Relaxed surfaces of Ge4TeSe3 (Pmn21)

Miller indices refer to the conventional cell with roughly a = 11.5 Å, b = 5.9 Å, c = 5.9 Å. A slab's termination, or an adsorbate's site, needn't be the most stable one. Unless it was free, the lattice is the bulk crystal's, which may come from another functional.

A (110) slab (16 Ge, 12 Se and 4 Te atoms), relaxed in r2SCAN+rVV10 with the first 12 atoms held:
32
Lattice="5.8365 0 0 0 12.815 0 0 0 24.5658" pbc="T T F"
Ge 5.646 10.784 10.769
Se 3.061 10.799 10.888
Se 0.142 4.288 11.092
Ge 2.728 4.183 11.15
Ge 5.826 6.982 12.08
Te 0.131 0.457 12.312
Te 3.049 6.893 12.254
Ge 2.907 0.368 12.485
Ge 5.646 3.167 13.416
Se 3.061 3.062 13.474
Se 0.142 9.366 13.677
Ge 2.728 9.38 13.796
Te 0.16 2.931 7.043
Ge 2.898 3.036 7.45
Se 3.124 5.275 8.512
Se 0.159 11.957 8.543
Ge 5.632 5.23 8.568
Ge 2.713 12.014 8.643
Ge 5.74 1.558 9.418
Se 3.061 1.582 9.604
Se 0.173 8.186 9.856
Ge 2.676 8.237 9.866
Ge 5.594 11.928 14.7
Se 3.091 11.978 14.71
Se 0.143 5.768 14.962
Ge 2.822 5.792 15.147
Ge 5.631 8.151 15.923
Ge 2.714 2.12 15.998
Se 3.077 8.208 16.023
Se 0.206 2.075 16.054
Ge 5.816 4.313 17.116
Te 3.078 4.419 17.522

A (310) slab (32 Ge, 24 Se and 8 Te atoms), relaxed in r2SCAN+rVV10 with the first 25 atoms held:
64
Lattice="5.8365 0 0 0 20.8497 0 0 0 27.7159" pbc="T T F"
Ge 2.728 16.187 11.265
Ge 5.826 10.094 11.769
Te 3.049 9.931 11.876
Te 0.131 20.301 11.911
Ge 2.907 20.138 12.018
Ge 5.646 14.045 12.522
Se 3.061 13.999 12.632
Ge 2.728 3.263 12.756
Se 0.142 3.383 12.757
Se 0.165 7.417 13.521
Ge 2.726 7.45 13.5
Ge 5.644 17.917 13.472
Se 3.083 17.95 13.45
Se 3.061 1.135 14.215
Ge 5.646 1.255 14.216
Se 0.142 11.369 14.34
Ge 2.728 11.322 14.45
Ge 5.826 5.229 14.954
Te 3.049 5.066 15.061
Te 0.131 15.437 15.096
Ge 2.907 15.273 15.203
Ge 5.646 9.18 15.706
Se 3.061 9.134 15.817
Ge 2.728 19.248 15.94
Se 0.142 19.367 15.942
Se 0.17 17.214 7.286
Ge 2.669 17.332 7.33
Se 0.132 0.329 8.009
Ge 2.656 0.317 8.09
Te 0.115 4.384 8.563
Te 3.069 14.951 8.597
Ge 5.795 15.195 8.723
Ge 2.797 4.275 8.947
Ge 5.69 19.003 9.284
Se 3.017 18.964 9.404
Ge 2.602 8.18 9.638
Se 0.139 8.306 9.697
Ge 5.703 2.013 10.037
Se 3.007 1.953 10.118
Se 0.186 12.314 10.432
Ge 2.668 12.46 10.52
Ge 5.691 6.061 10.881
Se 3.001 5.984 10.953
Se 0.103 16.254 11.166
Se 3.057 13.124 16.721
Ge 5.666 13.072 16.728
Ge 2.803 2.51 16.928
Se 0.113 2.561 16.872
Se 3.055 17.026 17.209
Ge 5.56 17.151 17.297
Se 0.113 6.418 17.626
Ge 2.786 6.396 17.707
Ge 5.732 0.223 17.993
Te 3.08 0.098 18.33
Te 0.171 10.405 18.389
Ge 2.981 10.297 18.548
Ge 5.585 4.193 18.908
Se 3.067 4.204 18.96
Ge 2.739 14.226 19.09
Se 0.174 14.282 19.069
Ge 5.597 8.003 19.74
Se 3.131 8.153 19.853
Se 3.093 12.138 20.453
Ge 5.607 12.249 20.497

A (010) slab (16 Ge, 12 Se and 4 Te atoms), relaxed in r2SCAN+rVV10 with the first 16 atoms held:
32
Lattice="5.8365 0 0 0 11.4199 0 0 0 23.4364" pbc="T T F"
Ge 5.646 2.794 10.051
Ge 5.646 8.626 10.051
Se 3.061 2.861 10.15
Se 3.061 8.559 10.15
Se 0.165 0 10.329
Ge 2.726 0 10.29
Te 0.131 5.71 10.297
Ge 2.907 5.71 10.492
Ge 5.826 0 12.945
Te 3.049 0 13.14
Se 3.083 5.71 13.107
Ge 5.644 5.71 13.147
Se 0.142 2.849 13.286
Se 0.142 8.571 13.286
Ge 2.728 2.916 13.386
Ge 2.728 8.504 13.386
Te 3.094 0 7.324
Ge 5.54 5.71 7.537
Se 0.137 2.835 7.558
Ge 2.719 2.939 7.636
Se 3.102 5.71 7.641
Ge 2.719 8.481 7.636
Se 0.137 8.585 7.558
Ge 5.74 0 7.669
Se 0.183 0 15.795
Ge 5.638 2.771 15.8
Ge 2.822 5.71 15.768
Ge 5.638 8.649 15.8
Ge 2.622 0 15.899
Se 3.055 2.875 15.879
Se 3.055 8.545 15.879
Te 0.176 5.71 16.113

A (310) slab (32 Ge, 24 Se and 8 Te atoms), relaxed in r2SCAN+rVV10 with the first 21 atoms held:
64
Lattice="5.8365 0 0 0 20.8497 0 0 0 26.8758" pbc="T T F"
Ge 2.907 20.138 11.178
Ge 5.646 14.045 11.681
Se 3.061 13.999 11.792
Ge 2.728 3.263 11.915
Se 0.142 3.383 11.917
Ge 5.644 17.917 12.632
Se 3.083 17.95 12.61
Se 0.165 7.417 12.681
Ge 2.726 7.45 12.66
Se 3.061 1.135 13.375
Ge 5.646 1.255 13.376
Se 0.142 11.369 13.5
Ge 2.728 11.322 13.61
Ge 5.826 5.229 14.114
Te 3.049 5.066 14.22
Te 0.131 15.437 14.256
Ge 2.907 15.273 14.363
Ge 5.646 9.18 14.866
Se 3.061 9.134 14.977
Ge 2.728 19.248 15.1
Se 0.142 19.367 15.102
Se 0.136 0.381 7.235
Ge 2.683 0.352 7.324
Te 0.105 4.377 7.677
Te 3.089 14.899 7.798
Ge 2.828 4.275 8.095
Ge 5.783 14.726 8.185
Ge 5.594 19.116 8.543
Se 3.065 19.104 8.645
Ge 2.658 8.076 8.777
Se 0.138 8.174 8.833
Ge 5.706 2.053 9.213
Se 3.02 2.033 9.33
Se 0.192 12.525 9.399
Ge 2.722 12.678 9.471
Ge 5.707 5.895 10.01
Se 3.013 5.885 10.133
Se 0.129 16.235 10.321
Ge 2.771 16.176 10.278
Te 3.064 9.849 10.886
Ge 5.807 9.581 10.956
Te 0.117 20.329 11.076
Se 3.047 13.106 15.812
Ge 5.693 13.063 15.776
Se 0.156 2.849 15.966
Ge 2.701 2.805 16.044
Se 3.035 17.116 16.56
Ge 5.665 17.237 16.644
Se 0.122 6.588 16.747
Ge 2.792 6.542 16.87
Ge 5.81 20.721 17.382
Te 0.167 10.46 17.529
Te 3.089 0.132 17.586
Ge 2.973 10.347 17.686
Ge 5.629 4.322 17.994
Se 3.073 4.336 18.112
Ge 2.725 14.233 18.209
Se 0.188 14.326 18.187
Ge 2.67 18.544 18.778
Se 0.186 18.656 18.845
Ge 5.614 8.062 18.878
Se 3.119 8.194 18.994
Se 3.095 12.17 19.595
Ge 5.618 12.307 19.627

A (310) slab (32 Ge, 24 Se and 8 Te atoms), relaxed in r2SCAN+rVV10 with the first 20 atoms held:
64
Lattice="5.8365 0 0 0 20.8497 0 0 0 26.964" pbc="T T F"
Se 0.165 2.552 11.925
Ge 2.726 2.585 11.903
Se 3.083 13.085 11.854
Ge 5.644 13.052 11.876
Se 3.061 17.12 12.618
Ge 5.646 17.24 12.62
Se 0.142 6.504 12.744
Ge 2.728 6.457 12.854
Ge 5.826 0.364 13.358
Te 3.049 0.201 13.464
Te 0.131 10.572 13.5
Ge 2.907 10.409 13.606
Ge 5.646 4.315 14.11
Se 3.061 4.269 14.22
Ge 2.728 14.383 14.344
Se 0.142 14.502 14.346
Se 3.083 8.22 15.039
Ge 5.644 8.187 15.061
Se 0.165 18.537 15.11
Ge 2.726 18.57 15.088
Te 0.183 20.441 7.034
Ge 2.903 20.295 7.431
Ge 2.708 3.275 7.969
Se 0.194 3.443 7.975
Ge 5.599 13.631 8.155
Se 3.102 13.756 8.156
Se 3.143 18.131 8.666
Ge 5.674 18.253 8.719
Se 0.206 7.338 8.83
Ge 2.701 7.528 8.934
Ge 5.769 1.238 9.267
Se 3.067 1.163 9.409
Se 0.171 11.565 9.603
Ge 2.725 11.67 9.619
Ge 0.075 5.067 9.993
Te 3.099 5.031 10.133
Ge 2.923 15.238 10.287
Te 0.153 15.447 10.261
Ge 5.637 8.742 11.037
Se 3.1 8.842 11.111
Se 0.13 19.393 11.135
Ge 2.793 19.234 11.168
Se 3.048 12.23 15.829
Ge 5.711 12.388 15.796
Se 0.182 1.93 15.853
Ge 2.719 2.03 15.927
Te 3.072 16.175 16.703
Ge 0.004 16.384 16.677
Te 0.181 5.742 16.831
Ge 2.994 5.706 16.971
Ge 5.643 19.952 17.345
Se 3.09 20.057 17.361
Se 0.148 9.609 17.555
Ge 2.851 9.535 17.697
Ge 5.619 3.244 18.03
Se 3.124 3.435 18.134
Ge 2.756 13.369 18.245
Se 0.224 13.491 18.298
Se 0.184 17.867 18.808
Ge 2.681 17.991 18.809
Se 3.112 7.329 18.989
Ge 5.626 7.497 18.995
Ge 5.822 11.327 19.533
Te 3.101 11.181 19.93

A (100) slab (16 Ge, 12 Se and 4 Te atoms), relaxed in r2SCAN+rVV10 with the first 16 atoms held:
32
Lattice="5.8147 0 0 0 5.8365 0 0 0 34.3059" pbc="T T F"
Se 4.426 0.165 12.84
Ge 4.386 2.726 12.84
Te 1.421 3.049 12.84
Ge 1.226 5.826 12.84
Ge 4.147 5.646 15.634
Se 1.568 0.142 15.689
Se 4.247 3.061 15.701
Ge 1.667 2.728 15.756
Te 4.393 0.131 18.55
Ge 4.588 2.907 18.55
Se 1.389 3.083 18.55
Ge 1.428 5.644 18.55
Ge 1.667 2.728 21.344
Se 1.568 0.142 21.411
Se 4.247 3.061 21.399
Ge 4.147 5.646 21.466
Te 4.367 0.152 7.031
Se 1.34 3.1 7.204
Ge 4.601 2.895 7.328
Ge 1.335 5.636 7.333
Ge 1.624 2.769 9.81
Ge 4.19 5.714 9.813
Se 1.51 0.131 9.894
Se 4.265 3.057 9.883
Te 1.407 3.042 24.33
Se 4.42 0.116 24.456
Ge 4.381 2.742 24.463
Ge 1.262 5.836 24.463
Se 1.609 0.143 27.039
Se 4.238 3.059 27.037
Ge 4.147 5.624 27
Ge 1.704 2.696 27.072
